Cu2POF5 (Imm2)

Cu2POF5 was modelled from Ag2AsOF5 (Imm2; itself a constructed crystal) by replacing As by P, then replacing Ag by Cu.

Our DFT code relaxed the cell in PBEsol, with our DFT code's soft PAW datasets, plane waves to 420 eV, Gaussian smearing of 0.02 eV. A copy was also relaxed with the machine-learned potential SevenNet-0 and r2SCAN (our DFT code).

Computing times, on virtual CPUs of a shared Intel Xeon server
Method | k-points | One run
PBEsol (our DFT code) | 6×6×6 | 61 s on 1 CPU
r2SCAN (our DFT code) | 6×6×6 | 68 s on 1 CPU
SevenNet-0 | n/a | under 1 s on 1 CPU
One run is the wall time to compute the 9-atom cell from scratch, at fixed geometry with those k-points, plus any analysis of its bands, orbitals and charges, which differs between methods.

The cell's proportions changed by 45% as it relaxed. A machine-learned potential finds that this structure, once disturbed, distorts and gains at least 46 meV per atom. The formation energy's elemental references include orthorhombic P.

Property | Method and value
Band gap (eV) | PBEsol gives 1.08, r2SCAN gives 1.46
Formation energy (eV/atom) | PBEsol gives −1.688, SevenNet-0 gives −1.673, r2SCAN gives −1.851
Volume per atom (Å³) | PBEsol gives 14.26, SevenNet-0 gives 15.14, r2SCAN gives 13.69
Harmonic-mean electron mass (m_e) | PBEsol gives 0.669, r2SCAN gives 0.670

In PBEsol the gap is direct; the valence edge is mainly Cu d. PBEsol in the program GPAW has no result, as it relaxes the crystal to another structure. Local-orbital PBEsol+U in the program SIESTA has no result, as it relaxes the crystal to another structure.

At 0 K, PBEsol finds it unstable, with imaginary vibration at the zone centre (down to 151i cm⁻¹).

{"space_group": "Imm2 (No. 44)", "abc_angstrom": [5.929, 6.071, 7.13], "angles": [90, 90, 90], "sites": [["O", "2a", 0, 0, 0.7983], ["F", "2a", 0, 0, 0.346], ["F", "4c", 0.2934, 0, 0.5639], ["F", "4d", 0, 0.2652, 0.5645], ["P", "2a", 0, 0, 0.5732], ["Cu", "4d", 0, 0.2511, 0.9434]]}